Relaxed structures: TlAl2CP

In TlAl2CP, every P atom was replaced by As or Sb. Each began in the structure of TlAl2CP, and the atoms and the lattice relaxed within its symmetry.

TlAl2CAs (P4mm), held on the lattice of TlAl2CP, relaxed in rev-vdW-DF2 (VASP):
{"group": "P4mm", "cell": {"a": 3.823, "c": 6.803}, "sites": [["Al", "2c", 0, 0.5, 0.4346], ["As", "1a", 0, 0, 0.6728], ["C", "1b", 0.5, 0.5, 0.3315], ["Tl", "1b", 0.5, 0.5, 0.9439]]}
